Relaxed crystal structures

Cu2ZrGeO6 (I4/mmm), relaxed in r2SCAN:
{"group": "I4/mmm", "cell": {"a": 5.708, "c": 7.573}, "sites": [["Cu", "4c", 0, 0.5, 0], ["Zr", "2a", 0, 0, 0], ["Ge", "2b", 0, 0, 0.5], ["O", "4e", 0, 0, 0.2636], ["O", "8h", 0.2616, 0.2616, 0]]}

Cu2ZrGeO6 (Ibca), relaxed in r2SCAN:
{"group": "Ibca", "cell": {"a": 9.521, "b": 9.621, "c": 9.494}, "sites": [["Ge", "8b", 0.25, 0.25, 0.25], ["Zr", "8c", 0.4591, 0, 0.25], ["Cu", "8d", 0.25, 0.471, 0], ["Cu", "8e", 0, 0.25, 0.4736], ["O", "16f", 0.377, 0.1589, 0.3877], ["O", "16f", 0.3946, 0.3603, 0.1767], ["O", "16f", 0.1861, 0.3902, 0.3719]]}

Cu2ZrGeO6 (P1), relaxed in r2SCAN:
{"group": "P1", "cell": {"a": 5.27, "b": 5.953, "c": 5.597, "alpha": 51.19, "beta": 57.18, "gamma": 57.6}, "sites": [["Cu", "1a", 0.345, 0.365, 0.35], ["Cu", "1a", 0.65, 0.6661, 0.6317], ["Ge", "1a", 0.1383, 0.1764, 0.1392], ["Zr", "1a", 0.8404, 0.8704, 0.8583], ["O", "1a", 0.5258, 0.9267, 0.2497], ["O", "1a", 0.269, 0.5402, 0.9437], ["O", "1a", 0.9808, 0.245, 0.5061], ["O", "1a", 0.3816, 0.1296, 0.7772], ["O", "1a", 0.7586, 0.4595, 0.0359], ["O", "1a", -0.0197, 0.8501, 0.4291]]}

Cu2ZrGeO6 (P1), relaxed in r2SCAN:
{"group": "P1", "cell": {"a": 5.396, "b": 5.659, "c": 5.462, "alpha": 55.55, "beta": 55.61, "gamma": 54.91}, "sites": [["Cu", "1a", 0.355, 0.37, 0.36], ["Zr", "1a", 0.6449, 0.6646, 0.6456], ["Ge", "1a", 0.1456, 0.169, 0.1558], ["Cu", "1a", 0.8428, 0.8758, 0.8448], ["O", "1a", 0.541, 0.9436, 0.2397], ["O", "1a", 0.2481, 0.5447, 0.9445], ["O", "1a", 0.9662, 0.2829, 0.5185], ["O", "1a", 0.4137, 0.0695, 0.7856], ["O", "1a", 0.7698, 0.414, 0.0658], ["O", "1a", 0.0321, 0.8207, 0.4356]]}

Cu2ZrGeO6 (P-1), relaxed in r2SCAN:
{"group": "P-1", "cell": {"a": 5.004, "b": 4.776, "c": 35.808, "alpha": 91.11, "beta": 89.71, "gamma": 89.29}, "sites": [["Ge", "2i", 0.9986, 0.2555, 0.0358], ["Ge", "2i", 0.4947, 0.2672, 0.1119], ["Ge", "2i", 0.4926, 0.775, 0.1835], ["Ge", "2i", 1.005, 0.7828, 0.2595], ["Zr", "2i", 0.4985, 0.7554, 0.0374], ["Zr", "2i", 0.9961, 0.7656, 0.1102], ["Zr", "2i", 0.9936, 0.2768, 0.1851], ["Zr", "2i", 0.4844, 0.2999, 0.2581], ["Cu", "2i", 0.5584, 0.7521, 0.3261], ["Cu", "2i", 0.0904, 0.2112, 0.33], ["Cu", "2i", 0.0404, 0.7286, 0.378], ["Cu", "2i", 0.5512, 0.2333, 0.3781], ["Cu", "2i", 0.5223, 0.7419, 0.4265], ["Cu", "2i", 0.0244, 0.2372, 0.4269], ["Cu", "2i", 0.0064, 0.7474, 0.4756], ["Cu", "2i", 0.507, 0.2454, 0.4756], ["O", "2i", 0.2644, 0.4269, 0.0127], ["O", "2i", 0.7335, 0.0774, 0.013], ["O", "2i", 0.1662, 0.9904, 0.0607], ["O", "2i", 0.8288, 0.5262, 0.061], ["O", "2i", 0.6653, 0.9945, 0.0871], ["O", "2i", 0.3277, 0.5301, 0.0865], ["O", "2i", 0.7585, 0.445, 0.1351], ["O", "2i", 0.2276, 0.094, 0.1344], ["O", "2i", 0.762, 0.9475, 0.1614], ["O", "2i", 0.2316, 0.5945, 0.16], ["O", "2i", 0.6662, 0.5188, 0.2094], ["O", "2i", 0.3188, 0.048, 0.2074], ["O", "2i", 0.1672, 0.5157, 0.2328], ["O", "2i", 0.8151, 0.0506, 0.2383], ["O", "2i", 0.2671, 0.9667, 0.2801], ["O", "2i", 0.7864, 0.5816, 0.2865], ["O", "2i", 0.3508, 0.4371, 0.3101], ["O", "2i", 0.8122, 1.0019, 0.35], ["O", "2i", 0.3169, 0.952, 0.3594], ["O", "2i", 0.7835, 0.4988, 0.4016], ["O", "2i", 0.2837, 0.4707, 0.4035], ["O", "2i", 0.7647, 1.0028, 0.4503], ["O", "2i", 0.2647, 0.9826, 0.4522], ["O", "2i", 0.7499, 0.5079, 0.4993]]}

Cu2ZrGeO6 (P2/c), relaxed in r2SCAN:
{"group": "P2/c", "cell": {"a": 4.809, "b": 36.331, "c": 4.987, "beta": 90.03}, "sites": [["Cu", "4g", 0.2083, 0.1712, 0.0223], ["Cu", "4g", 0.248, 0.0718, 0.0017], ["Cu", "4g", 0.249, 0.0239, 0.5006], ["Cu", "4g", 0.2529, 0.1196, 0.5073], ["Zr", "2e", 0, 0.3186, 0.25], ["Zr", "2e", 0, 0.6093, 0.25], ["Zr", "2f", 0.5, 0.2441, 0.25], ["Zr", "2f", 0.5, 0.536, 0.25], ["Ge", "2e", 0, 0.4631, 0.25], ["Ge", "2e", 0, 0.7514, 0.25], ["Ge", "2f", 0.5, 0.3916, 0.25], ["Ge", "2f", 0.5, 0.6818, 0.25], ["O", "2e", 0, 0.0474, 0.25], ["O", "2e", 0, 0.1381, 0.25], ["O", "2e", 0, 0.853, 0.25], ["O", "2e", 0, 0.9518, 0.25], ["O", "2f", 0.5, 0.0955, 0.25], ["O", "2f", 0.5, 0.1879, 0.25], ["O", "2f", 0.5, 0.9043, 0.25], ["O", "2f", 0.5, 1, 0.25], ["O", "4g", 0.1731, 0.44, 0.984], ["O", "4g", 0.1821, 0.2685, 0.4753], ["O", "4g", 0.2331, 0.342, 0.577], ["O", "4g", 0.233, 0.3674, 0.0791], ["O", "4g", 0.2513, 0.2228, 0.9192], ["O", "4g", 0.2676, 0.4873, 0.4195], ["O", "4g", 0.316, 0.2947, 0.0052], ["O", "4g", 0.3267, 0.4147, 0.5158]]}

Cu2ZrGeO6 (P-1), relaxed in r2SCAN:
{"group": "P-1", "cell": {"a": 6.901, "b": 6.448, "c": 19.197, "alpha": 98.45, "beta": 84.5, "gamma": 89.93}, "sites": [["Ge", "2i", 0.0645, 0.2915, 0.2301], ["Ge", "2i", 0.304, 0.802, 0.23], ["Ge", "2i", 0.6033, 0.9271, 0.072], ["Ge", "2i", 0.855, 0.4335, 0.0763], ["Zr", "2i", 0.573, 0.2847, 0.2279], ["Zr", "2i", 0.8056, 0.8017, 0.2245], ["Zr", "2i", 0.1062, 0.9318, 0.0749], ["Zr", "2i", 0.3522, 0.4359, 0.0781], ["Cu", "2i", 0.4023, 0.1146, 0.3597], ["Cu", "2i", 0.894, 0.1077, 0.3573], ["Cu", "2i", 0.4139, 0.6298, 0.3591], ["Cu", "2i", 0.9455, 0.6203, 0.352], ["Cu", "2i", 0.143, 0.371, 0.4525], ["Cu", "2i", 0.6405, 0.3739, 0.4438], ["Cu", "2i", 0.1422, 0.8686, 0.4586], ["Cu", "2i", 0.6382, 0.8607, 0.4523], ["O", "2i", 0.056, 0.3398, 0.3265], ["O", "2i", 0.0333, 0.0363, 0.1827], ["O", "2i", 0.291, 0.3756, 0.193], ["O", "2i", 0.8472, 0.4368, 0.2212], ["O", "2i", 0.2955, 0.7386, 0.1371], ["O", "2i", 0.3442, 0.0686, 0.2622], ["O", "2i", 0.0699, 0.7316, 0.264], ["O", "2i", 0.5151, 0.668, 0.253], ["O", "2i", 0.6268, 0.9798, 0.1633], ["O", "2i", 0.5685, 0.6672, 0.0322], ["O", "2i", 0.835, 0.0026, 0.0364], ["O", "2i", 0.3889, 0.0715, 0.065], ["O", "2i", 0.8279, 0.3737, 0.9848], ["O", "2i", 0.8921, 0.6946, 0.116], ["O", "2i", 0.6248, 0.3724, 0.1184], ["O", "2i", 0.072, 0.2976, 0.0857], ["O", "2i", 0.7511, 0.0923, 0.2769], ["O", "2i", 0.5342, 0.3721, 0.345], ["O", "2i", 0.2709, 0.8712, 0.3701], ["O", "2i", 0.7715, 0.8433, 0.3598], ["O", "2i", 0.2982, 0.6089, 0.4565], ["O", "2i", 0.812, 0.6041, 0.4459], ["O", "2i", 0.4931, 0.1298, 0.4533], ["O", "2i", 0.9947, 0.128, 0.4494]]}

Cu2ZrGeO6 (C2/c), relaxed in r2SCAN:
{"group": "C2/c", "cell": {"a": 6.985, "b": 19.986, "c": 4.94, "beta": 134.84}, "sites": [["Cu", "8f", 0.2074, 0.0503, 0.2431], ["Zr", "4e", 0, 0.3177, 0.25], ["Ge", "4e", 0, 0.8121, 0.25], ["O", "4e", 0, 0.9853, 0.25], ["O", "4e", 0, 0.4206, 0.25], ["O", "8f", 0.2461, 0.1435, 0.1745], ["O", "8f", 0.191, 0.2251, 0.6762]]}

Cu2ZrGeO6 (C2/m), relaxed in r2SCAN:
{"group": "C2/m", "cell": {"a": 5.771, "b": 10.145, "c": 8.61, "beta": 98.37}, "sites": [["Cu", "8j", 0.2286, 0.1723, 0.3528], ["Zr", "4g", 0, 0.3263, 0], ["Ge", "4i", 0.2064, 0, 0.6761], ["O", "4i", 0.094, 0, 0.3055], ["O", "4i", 0.3802, 0, 0.8636], ["O", "8j", 0.2247, 0.3566, 0.4219], ["O", "8j", 0.2475, 0.2173, 0.1416]]}

Cu2ZrGeO6 (C2/m), relaxed in r2SCAN+U:
{"group": "C2/m", "cell": {"a": 5.743, "b": 10.159, "c": 8.635, "beta": 98.82}, "sites": [["Cu", "8j", 0.2359, 0.1717, 0.3541], ["Zr", "4g", 0, 0.3263, 0], ["Ge", "4i", 0.2097, 0, 0.6751], ["O", "4i", 0.0918, 0, 0.3096], ["O", "4i", 0.3807, 0, 0.8639], ["O", "8j", 0.2147, 0.357, 0.4201], ["O", "8j", 0.2493, 0.2171, 0.1419]]}
